Relaxed structures: P63/mmc Hf2S(0001) on P212121 As2O5(100)

15 cells of Hf2S(0001) on 2 of As2O5(100), with [7-2-50] along [011]; the film is strained by +0.7% and −1.0% in the plane and −0.1% along its normal. The learned potential PET-MAD placed the film on the substrate, for up to three pairs of terminations. DFT then relaxed up to 6 Å on each side of the interface, with the rest of the substrate held and the rest of the film rigid, and the same atoms of each slab alone.

The interface (64 As, 60 Hf, 160 O and 30 S atoms), relaxed in r2SCAN+rVV10:
314
Lattice="8.477 8.6553 0 -8.477 8.6553 0 0 0 44.8" pbc="T T F"
O -1.017 2.212 6.803
O -1.017 10.867 6.803
O -6.885 9.891 7.698
O 1.593 9.891 7.698
O -4.126 9.823 7.75
O 4.351 9.823 7.75
O -6.589 8.498 7.898
O 1.888 8.498 7.898
As -0.155 1.661 8.038
As -0.155 10.317 8.038
As -2.916 5.019 8.07
As -2.916 13.674 8.07
O -4.193 12.564 8.666
O 4.284 12.564 8.666
O -0.463 8.764 8.764
O 8.014 8.764 8.764
O -3.506 6.494 9.024
O 4.971 6.494 9.024
As -4.002 10.846 8.976
As 4.475 10.846 8.976
O -1.595 4.634 9.146
O -1.595 13.29 9.146
O 0.086 2.736 9.371
As -7.449 7.979 9.397
As 1.028 7.979 9.397
O 0.086 11.391 9.371
O -2.397 10.742 9.637
O 6.08 10.742 9.637
O -6.197 6.628 9.652
O 2.28 6.628 9.652
O -0.153 6.819 9.982
O -0.153 15.474 9.982
As -4.595 6.777 10.273
As 3.882 6.777 10.273
O -5.177 10.807 10.258
O 3.3 10.807 10.258
As -1.333 3.337 10.361
As -1.333 11.992 10.361
O -4.367 8.427 10.62
O 4.11 8.427 10.62
O -7.048 9.053 10.641
O 1.429 9.053 10.641
O -0.047 4.377 11.236
O -0.047 13.032 11.236
O -2.7 3.91 11.406
O -2.701 12.565 11.406
As -0.275 6.02 11.489
As -5.506 9.556 11.51
As 2.971 9.556 11.51
As -0.275 14.675 11.489
O -0.953 2.022 11.588
O -4.457 5.786 11.631
O 4.021 5.786 11.631
O -0.953 10.678 11.588
O -1.886 6.431 11.846
O -1.885 15.087 11.846
O 1.916 2.174 12.315
O 1.916 10.83 12.315
O -4.03 10.095 12.429
O 4.447 10.095 12.429
O 0.958 6.446 12.532
O 0.958 15.101 12.532
As -2.955 5.154 12.645
As -2.955 13.81 12.645
As 0.282 1.867 12.708
As 0.282 10.522 12.708
O -5.79 8.304 12.785
O 2.687 8.304 12.785
O 0.039 0.206 12.987
O 0.039 8.861 12.987
O -4.2 12.777 13.47
O 4.277 12.777 13.47
O -1.555 4.696 13.679
O -1.555 13.351 13.679
As -7.186 7.803 13.798
As 1.29 7.803 13.798
As -3.958 11.111 13.769
As 4.519 11.111 13.769
O -3.315 6.545 13.855
O 5.162 6.545 13.855
O 0.182 2.88 14.039
O 0.183 11.535 14.039
O -2.326 10.832 14.189
O 6.151 10.832 14.189
O -6.151 6.505 14.586
O 2.326 6.505 14.586
O -0.182 7.207 14.736
O -0.182 15.863 14.736
O -5.162 10.872 14.92
O 3.315 10.872 14.92
As -1.29 3.476 14.977
As -4.519 6.784 15.006
As 3.958 6.784 15.006
As -1.291 12.131 14.977
O -6.922 9.024 15.096
O 1.555 9.024 15.096
O -4.277 8.449 15.305
O 4.2 8.449 15.305
O -0.039 4.534 15.788
O -0.039 13.189 15.788
O -2.683 3.959 15.997
O -2.683 12.614 15.997
As -0.28 6.199 16.087
As -5.529 9.507 16.115
As 2.948 9.507 16.115
As -0.28 14.855 16.087
O -0.924 2.111 16.173
O -0.924 10.766 16.173
O -4.421 5.776 16.357
O 4.056 5.776 16.357
O -1.912 6.478 16.507
O -1.912 15.134 16.507
O 1.912 2.151 16.904
O 1.912 10.806 16.904
O -4.056 10.103 17.053
O 4.421 10.103 17.053
O 0.924 6.438 17.237
O 0.924 15.094 17.237
As 0.28 1.872 17.323
As -2.948 5.18 17.295
As 0.28 10.527 17.323
As -2.948 13.835 17.295
O -5.794 8.287 17.413
O 2.683 8.287 17.413
O 0.039 0.206 17.622
O 0.039 8.861 17.622
O -4.2 12.777 18.106
O 4.277 12.777 18.106
O -1.555 4.696 18.314
O -1.555 13.351 18.314
As -7.186 7.803 18.433
As 1.29 7.803 18.433
As -3.958 11.111 18.404
As 4.519 11.111 18.404
O -3.315 6.545 18.491
O 5.162 6.545 18.491
O 0.182 2.88 18.674
O 0.183 11.535 18.674
O -2.326 10.832 18.824
O 6.151 10.832 18.824
O -6.151 6.505 19.221
O 2.326 6.505 19.221
O -0.182 7.207 19.371
O -0.182 15.863 19.371
As -1.29 3.476 19.613
As -4.519 6.784 19.641
As 3.958 6.784 19.641
O -5.162 10.872 19.555
O 3.315 10.872 19.555
As -1.291 12.131 19.613
O -6.922 9.024 19.731
O 1.555 9.024 19.731
O -4.277 8.449 19.94
O 4.2 8.449 19.94
O -0.049 4.535 20.411
O -0.044 13.202 20.424
O -2.641 3.931 20.7
As -0.308 6.19 20.695
As -5.532 9.488 20.746
As 2.949 9.488 20.745
O -2.637 12.616 20.69
As -0.28 14.862 20.725
O -0.864 2.116 20.817
O -0.88 10.77 20.805
O -4.426 5.705 20.925
O 4.065 5.742 20.948
O -1.925 6.468 21.12
O -1.899 15.151 21.173
O 1.932 2.113 21.578
O 1.914 10.757 21.571
O -4.063 10.053 21.697
O 4.399 10.058 21.725
As -2.972 5.206 21.947
O 0.855 6.376 21.877
O 2.677 8.194 21.932
O 0.885 15.045 21.919
As 0.3 1.83 21.977
O -5.774 8.199 21.966
As 0.286 10.456 21.953
As -2.965 13.889 21.963
O 0.08 0.172 22.235
O 0.026 8.798 22.187
O -4.159 12.75 22.735
O 4.323 12.741 22.778
O -3.41 6.575 23.044
As 1.312 7.746 22.991
As -3.799 11.106 22.967
As 4.654 11.08 23.032
O -1.556 4.821 23.067
O 5.06 6.543 23.129
As -7.116 7.763 23.059
O -1.557 13.455 23.059
O -2.163 10.868 23.242
O -2.175 2.229 23.278
O 0.264 2.795 23.392
O 0.264 11.402 23.38
O 2.324 6.471 23.768
O -6.116 6.519 23.917
O -0.141 7.27 24.094
O 1.647 9.085 24.135
O -0.065 16.019 24.123
As -1.14 3.562 24.195
O -6.76 9.107 24.217
As -1.128 12.179 24.174
O -4.75 10.871 24.348
As 3.936 6.501 24.435
As -4.456 6.576 24.398
O 3.707 10.798 24.41
O -4.192 8.255 24.83
O 4.15 8.174 24.903
O 0.204 13.311 24.881
O 0.269 4.664 24.973
As 2.912 9.403 25.287
As -5.423 9.485 25.264
As -0.307 14.867 25.33
As 0.275 6.28 25.409
O 4.054 5.38 25.586
O -4.147 5.503 25.567
O -1.766 11.724 25.608
O -1.73 3.157 25.651
O -1.788 15.052 25.947
O 1.517 6.921 26.291
O -1.179 6.5 26.524
O 0.967 15.291 26.6
S -2.734 9.301 28.144
S 7.443 9.306 28.148
S -4.436 12.143 28.141
S 2.336 12.204 28.135
S 0.644 3.536 28.16
S -2.724 3.573 28.165
S -4.457 6.438 28.186
S -1.022 6.447 28.155
S 0.66 9.295 28.172
S 4.058 9.326 28.234
S -1.051 12.217 28.158
S 0.661 15.112 28.198
S 2.416 6.379 28.318
S 5.703 6.43 28.259
S -6.177 9.271 28.268
Hf 4.043 13.132 29.648
Hf 0.618 1.608 29.73
Hf 2.352 4.412 29.694
Hf -1.039 4.455 29.717
Hf -2.778 7.386 29.711
Hf -4.43 10.224 29.709
Hf -1.039 10.261 29.667
Hf 2.33 10.267 29.719
Hf 5.767 10.285 29.696
Hf -2.761 13.12 29.65
Hf 0.653 13.086 29.704
Hf -1.094 16.063 29.719
Hf -6.093 7.362 29.794
Hf 0.7 7.389 29.755
Hf 4.052 7.417 29.793
Hf -1.049 2.54 32.191
Hf 2.34 2.525 32.193
Hf -2.761 5.413 32.168
Hf 0.659 5.407 32.171
Hf 4.032 5.411 32.192
Hf -7.827 8.31 32.191
Hf -4.426 8.306 32.195
Hf -1.053 8.317 32.175
Hf 2.336 8.33 32.201
Hf 5.748 8.334 32.196
Hf -2.733 11.192 32.184
Hf 0.645 11.182 32.182
Hf 4.046 11.197 32.19
Hf 2.367 14.045 32.187
Hf -1.049 14.075 32.156
S -2.74 3.485 33.941
S 0.651 3.485 33.941
S -4.435 6.37 33.941
S -1.044 6.37 33.941
S 2.347 6.37 33.941
S 5.738 6.37 33.941
S -6.13 9.255 33.941
S -2.74 9.255 33.941
S 0.651 9.255 33.941
S 4.042 9.255 33.941
S 7.433 9.255 33.941
S -4.435 12.14 33.941
S -1.044 12.14 33.941
S 2.347 12.14 33.941
S 0.651 15.026 33.941
Hf -1.042 2.536 35.706
Hf 2.349 2.536 35.706
Hf -2.738 5.421 35.706
Hf 0.653 5.421 35.706
Hf 4.044 5.421 35.706
Hf -7.824 8.306 35.706
Hf -4.433 8.306 35.706
Hf -1.042 8.306 35.706
Hf 2.349 8.306 35.706
Hf 5.739 8.306 35.706
Hf -2.738 11.191 35.706
Hf 0.653 11.191 35.706
Hf 4.044 11.191 35.706
Hf -1.042 14.076 35.706
Hf 2.348 14.076 35.706
Hf 0.656 1.594 38.01
Hf -1.039 4.479 38.01
Hf 2.352 4.479 38.01
Hf -6.125 7.364 38.01
Hf -2.735 7.364 38.01
Hf 0.656 7.364 38.01
Hf 4.047 7.364 38.01
Hf -4.43 10.249 38.01
Hf -1.039 10.249 38.01
Hf 2.351 10.249 38.01
Hf 5.742 10.25 38.01
Hf -2.735 13.135 38.01
Hf 0.656 13.135 38.01
Hf 4.047 13.135 38.01
Hf -1.039 16.02 38.01

The strained slab of P63/mmc Hf2S(0001) alone (60 Hf and 30 S atoms), relaxed in r2SCAN+rVV10:
90
Lattice="8.477 8.6553 0 -8.477 8.6553 0 0 0 23.04" pbc="T T F"
S -2.688 3.569 6.589
S 0.703 3.569 6.589
S -4.383 6.454 6.589
S -0.992 6.454 6.589
S 2.399 6.454 6.59
S 5.789 6.454 6.589
S -6.078 9.338 6.589
S -2.688 9.339 6.589
S 0.703 9.339 6.589
S 4.094 9.339 6.589
S 7.485 9.339 6.589
S -4.383 12.224 6.589
S -0.992 12.224 6.589
S 2.399 12.224 6.589
S 0.703 15.109 6.589
Hf 0.703 1.619 8.12
Hf -4.383 4.504 8.12
Hf -0.992 4.504 8.12
Hf 2.399 4.504 8.121
Hf -6.078 7.389 8.121
Hf -2.688 7.389 8.12
Hf 0.704 7.389 8.12
Hf 4.094 7.389 8.121
Hf -4.383 10.274 8.121
Hf -0.992 10.274 8.12
Hf 2.399 10.274 8.121
Hf 5.79 10.274 8.12
Hf -2.688 13.159 8.12
Hf 0.703 13.159 8.12
Hf -0.992 16.044 8.12
Hf -0.992 2.546 10.604
Hf 2.399 2.546 10.605
Hf -2.687 5.432 10.605
Hf 0.704 5.432 10.605
Hf 4.095 5.431 10.605
Hf -7.773 8.317 10.604
Hf -4.383 8.316 10.605
Hf -0.992 8.317 10.604
Hf 2.399 8.316 10.605
Hf 5.79 8.317 10.605
Hf -2.687 11.202 10.605
Hf 0.704 11.202 10.605
Hf 4.094 11.202 10.605
Hf -0.992 14.087 10.604
Hf 2.399 14.087 10.605
S -2.687 3.495 12.354
S 0.703 3.495 12.354
S -4.383 6.38 12.354
S -0.992 6.38 12.354
S 2.399 6.38 12.354
S 5.79 6.38 12.354
S -6.078 9.265 12.354
S -2.687 9.265 12.354
S 0.703 9.265 12.354
S 4.094 9.265 12.354
S 7.485 9.265 12.354
S -4.383 12.15 12.354
S -0.992 12.15 12.354
S 2.399 12.15 12.354
S 0.704 15.036 12.354
Hf -0.99 2.546 14.119
Hf 2.401 2.546 14.119
Hf -2.686 5.431 14.119
Hf 0.705 5.431 14.119
Hf 4.096 5.431 14.119
Hf -7.772 8.316 14.119
Hf -4.381 8.316 14.119
Hf -0.99 8.316 14.119
Hf 2.401 8.316 14.119
Hf 5.792 8.316 14.119
Hf -2.686 11.201 14.119
Hf 0.705 11.201 14.119
Hf 4.096 11.201 14.119
Hf -0.99 14.086 14.119
Hf 2.401 14.086 14.119
Hf 0.708 1.604 16.424
Hf -4.378 4.489 16.424
Hf -0.987 4.489 16.424
Hf 2.404 4.489 16.424
Hf -6.073 7.375 16.424
Hf -2.683 7.375 16.424
Hf 0.708 7.374 16.424
Hf 4.099 7.375 16.424
Hf -4.378 10.26 16.424
Hf -0.987 10.26 16.424
Hf 2.404 10.26 16.424
Hf 5.794 10.26 16.424
Hf -2.682 13.145 16.424
Hf 0.708 13.145 16.424
Hf -0.987 16.03 16.424

The interface (64 As, 60 Hf, 160 O and 30 S atoms), relaxed in r2SCAN+rVV10:
314
Lattice="8.477 8.6553 0 -8.477 8.6553 0 0 0 46.08" pbc="T T F"
O -1.042 2.002 7.046
O -1.042 10.658 7.046
As -5.643 9.401 7.241
As 2.834 9.401 7.241
O 1.712 1.996 7.844
O 1.712 10.651 7.844
O -4.175 10.055 8.078
O 4.303 10.055 8.078
As 0.009 1.765 8.229
As 0.009 10.421 8.229
O -6.032 8.08 8.385
O 2.445 8.08 8.385
O 0.004 0.091 8.739
O 0.004 8.746 8.739
O -3.538 3.959 9.229
O -2.105 4.115 9.203
O -3.538 12.614 9.229
O -2.105 12.77 9.203
O -3.441 6.598 9.327
O 5.036 6.598 9.327
As -3.872 10.896 9.524
As 4.605 10.896 9.524
O 0.029 2.788 9.614
O 0.029 11.443 9.614
As -7.207 7.916 9.701
As 1.27 7.916 9.701
O -2.379 10.422 10.135
O 6.098 10.422 10.135
O -6.195 6.561 10.318
O 2.282 6.561 10.318
O -0.157 7.013 10.301
O -0.157 15.668 10.301
As -4.449 6.773 10.559
As 4.028 6.773 10.559
O -5.192 10.881 10.569
O 3.285 10.881 10.569
As -1.368 3.267 10.689
As -1.368 11.922 10.689
O -6.995 9.122 10.891
O 1.482 9.122 10.891
O -4.384 8.481 10.959
O 4.093 8.481 10.959
O -0.095 4.468 11.323
O -0.095 13.123 11.323
As -0.272 6.095 11.746
As -0.272 14.751 11.746
O -2.675 3.841 11.778
O -2.674 12.496 11.778
O -0.858 2.04 11.905
As -5.504 9.523 11.859
As 2.973 9.523 11.859
O -0.858 10.696 11.905
O -4.373 5.807 11.986
O 4.104 5.807 11.986
O -1.882 6.437 12.16
O -1.882 15.093 12.16
O 1.949 2.167 12.657
O 1.949 10.822 12.657
O -4.035 10.099 12.762
O 4.442 10.099 12.762
O 0.915 6.415 12.883
O 0.916 15.071 12.883
As -2.956 5.169 12.969
As -2.956 13.825 12.969
As 0.323 1.861 13.067
O -5.802 8.29 13.126
O 2.675 8.29 13.126
As 0.323 10.516 13.067
O 0.039 0.206 13.326
O 0.039 8.861 13.326
O -4.2 12.777 13.809
O 4.277 12.777 13.809
O -1.555 4.696 14.018
O -1.555 13.351 14.018
As -7.186 7.803 14.137
As 1.29 7.803 14.137
As -3.958 11.111 14.108
As 4.519 11.111 14.108
O -3.315 6.545 14.194
O 5.162 6.545 14.194
O 0.182 2.88 14.378
O 0.183 11.535 14.378
O -2.326 10.832 14.528
O 6.151 10.832 14.528
O -6.151 6.505 14.925
O 2.326 6.505 14.925
O -0.182 7.207 15.075
O -0.182 15.863 15.075
As -1.29 3.476 15.316
As -4.519 6.784 15.345
As 3.958 6.784 15.345
O -5.162 10.872 15.259
O 3.315 10.872 15.259
As -1.291 12.131 15.316
O -6.922 9.024 15.435
O 1.555 9.024 15.435
O -4.277 8.449 15.643
O 4.2 8.449 15.643
O -0.039 4.534 16.127
O -0.039 13.189 16.127
O -2.683 3.959 16.336
O -2.683 12.614 16.336
As -0.28 6.199 16.426
As -0.28 14.855 16.426
O -0.924 2.111 16.512
As -5.529 9.507 16.454
As 2.948 9.507 16.454
O -0.924 10.766 16.512
O -4.421 5.776 16.696
O 4.056 5.776 16.696
O -1.912 6.478 16.845
O -1.912 15.134 16.845
O 1.912 2.151 17.242
O 1.912 10.806 17.242
O -4.056 10.103 17.392
O 4.421 10.103 17.392
As -2.948 5.18 17.634
O 0.924 6.438 17.576
As -2.948 13.835 17.634
O 0.924 15.094 17.576
As 0.28 1.872 17.662
As 0.28 10.527 17.662
O -5.794 8.287 17.752
O 2.683 8.287 17.752
O 0.039 0.206 17.961
O 0.039 8.861 17.961
O -4.2 12.777 18.445
O 4.277 12.777 18.445
O -1.555 4.696 18.653
As -3.958 11.111 18.743
As 4.519 11.111 18.743
O -1.555 13.351 18.653
O -3.315 6.545 18.829
O 5.162 6.545 18.829
As -7.186 7.803 18.772
As 1.29 7.803 18.772
O 0.182 2.88 19.013
O 0.183 11.535 19.013
O -2.326 10.832 19.163
O 6.151 10.832 19.163
O -6.151 6.505 19.56
O 2.326 6.505 19.56
O -0.182 7.207 19.71
O -0.182 15.863 19.71
O -5.162 10.872 19.894
O 3.315 10.872 19.894
As -1.29 3.476 19.951
As -4.519 6.784 19.98
As 3.958 6.784 19.98
As -1.291 12.131 19.951
O -6.922 9.024 20.07
O 1.555 9.024 20.07
O -4.277 8.449 20.279
O 4.2 8.449 20.279
O -0.056 4.543 20.756
O -0.05 13.193 20.753
O -2.681 3.94 20.979
O -2.679 12.601 20.977
As -0.293 6.204 21.064
As -5.525 9.491 21.101
As 2.964 9.497 21.088
As -0.299 14.852 21.056
O -0.923 2.125 21.205
O -0.916 10.771 21.178
O -4.469 5.726 21.282
O 4.018 5.732 21.287
O -1.932 15.119 21.443
O -1.93 6.461 21.451
O 1.864 2.078 21.929
O 1.881 10.742 21.902
O -4.103 10.106 22.043
O 4.404 10.098 22.031
As -3.022 5.189 22.239
As -3.008 13.85 22.241
As 0.253 1.691 22.307
O 0.889 6.342 22.259
O -5.787 8.173 22.297
O 2.724 8.18 22.286
As 0.27 10.342 22.265
O 0.864 14.987 22.27
O 0.012 0.04 22.527
O 0.048 8.692 22.487
O -4.142 12.741 23.1
O 4.303 12.734 23.094
O -1.558 4.761 23.259
O -1.532 13.432 23.27
O -3.366 6.533 23.422
O 5.151 6.538 23.431
As -7.106 7.694 23.417
As 1.408 7.714 23.396
As 4.447 11.05 23.433
As -4.003 11.054 23.451
O -2.279 10.842 23.649
O 6.152 10.859 23.75
O 0.127 2.55 23.803
O 0.164 11.218 23.751
O -6.069 6.362 24.164
O 2.445 6.408 24.169
As -1.211 12.134 24.321
As -1.224 3.516 24.367
O -0.028 7.261 24.484
O -6.776 8.956 24.547
O 1.726 8.994 24.536
O -0.074 15.829 24.53
O 3.352 10.669 24.599
As -4.468 6.69 24.721
As 4.05 6.713 24.733
O -5.006 10.704 24.687
O 0.109 4.485 25.17
O 0.112 13.064 25.212
O -4.174 8.006 25.612
O 4.368 8.019 25.62
O -4.241 5.224 25.685
O 4.235 5.233 25.691
As -0.058 6.101 25.742
O -2.172 12.07 25.793
As -0.067 14.673 25.774
O -2.144 3.506 25.874
O -1.783 6.233 26.055
O -1.725 14.758 26.309
As -2.832 4.949 26.708
As -2.886 13.431 26.712
O 0.848 6.405 27.049
O 0.984 14.979 27.013
S 0.518 3.172 29.231
S -6.254 8.93 29.238
S -2.868 8.917 29.234
S 2.22 11.828 29.238
S -2.864 3.143 29.284
S -4.565 6.048 29.261
S -1.164 6.038 29.304
S 2.225 6.068 29.299
S 0.523 8.928 29.255
S 3.921 8.92 29.269
S 7.305 8.917 29.26
S -4.543 11.829 29.255
S -1.191 11.831 29.262
S 0.525 14.722 29.305
S 5.605 6.088 29.368
Hf 0.53 1.223 30.749
Hf -1.165 4.093 30.806
Hf 2.22 4.109 30.753
Hf -6.245 7.002 30.79
Hf -2.866 6.981 30.797
Hf 0.527 6.999 30.811
Hf 3.888 6.995 30.837
Hf -4.55 9.869 30.751
Hf -1.183 9.859 30.763
Hf 2.223 9.875 30.754
Hf 5.615 9.851 30.78
Hf -2.866 12.753 30.843
Hf 0.526 12.753 30.773
Hf 3.917 12.758 30.783
Hf -1.149 15.649 30.84
Hf -1.167 2.126 33.272
Hf -2.863 5.024 33.275
Hf 0.538 5.02 33.274
Hf 3.904 5.023 33.283
Hf -4.556 7.917 33.272
Hf -1.173 7.913 33.274
Hf 2.22 7.923 33.281
Hf 5.614 7.909 33.287
Hf -6.246 10.795 33.266
Hf -2.863 10.778 33.274
Hf 0.525 10.789 33.267
Hf 3.921 10.786 33.267
Hf -1.155 13.674 33.275
Hf 2.223 13.678 33.264
Hf 0.539 16.576 33.27
S -2.862 3.088 35.024
S 0.529 3.088 35.024
S -4.557 5.973 35.024
S -1.166 5.973 35.024
S 2.224 5.973 35.024
S 5.615 5.973 35.024
S -6.253 8.858 35.024
S -2.862 8.858 35.024
S 0.529 8.858 35.024
S 3.92 8.858 35.024
S 7.311 8.858 35.024
S -4.557 11.743 35.024
S -1.166 11.743 35.024
S 2.224 11.743 35.024
S 0.529 14.628 35.024
Hf -1.165 2.138 36.789
Hf -2.86 5.024 36.789
Hf 0.531 5.024 36.789
Hf 3.922 5.024 36.789
Hf -4.556 7.909 36.789
Hf -1.165 7.909 36.789
Hf 2.226 7.909 36.789
Hf 5.617 7.909 36.789
Hf -6.251 10.794 36.789
Hf -2.86 10.794 36.789
Hf 0.531 10.794 36.789
Hf 3.922 10.794 36.789
Hf -1.165 13.679 36.789
Hf 2.226 13.679 36.789
Hf 0.531 16.564 36.789
Hf 0.534 1.197 39.094
Hf -1.162 4.082 39.094
Hf 2.229 4.082 39.094
Hf -6.248 6.967 39.094
Hf -2.857 6.967 39.094
Hf 0.534 6.967 39.094
Hf 3.925 6.967 39.094
Hf -4.552 9.852 39.094
Hf -1.162 9.852 39.094
Hf 2.229 9.852 39.094
Hf 5.62 9.852 39.094
Hf -2.857 12.737 39.094
Hf 0.534 12.737 39.094
Hf 3.925 12.737 39.094
Hf -1.162 15.622 39.094
